Relaxed crystal structures

EuCuO2 (R-3m), relaxed in PBE:
{"group": "R-3m", "cell": {"a": 3.698, "c": 17.046}, "sites": [["Cu", "3a", 0, 0, 0], ["Eu", "3b", 0, 0, 0.5], ["O", "6c", 0, 0, 0.1056]]}

Eu2AuAs (R-3m), relaxed in PBE:
{"group": "R-3m", "cell": {"a": 4.419, "c": 21.08}, "sites": [["Au", "3a", 0, 0, 0], ["As", "3b", 0, 0, 0.5], ["Eu", "6c", 0, 0, 0.2434]]}

GdCoO2 (R-3m), relaxed in PBE:
{"group": "R-3m", "cell": {"a": 3.692, "c": 16.639}, "sites": [["Co", "3a", 0, 0, 0], ["Gd", "3b", 0, 0, 0.5], ["O", "6c", 0, 0, 0.1081]]}
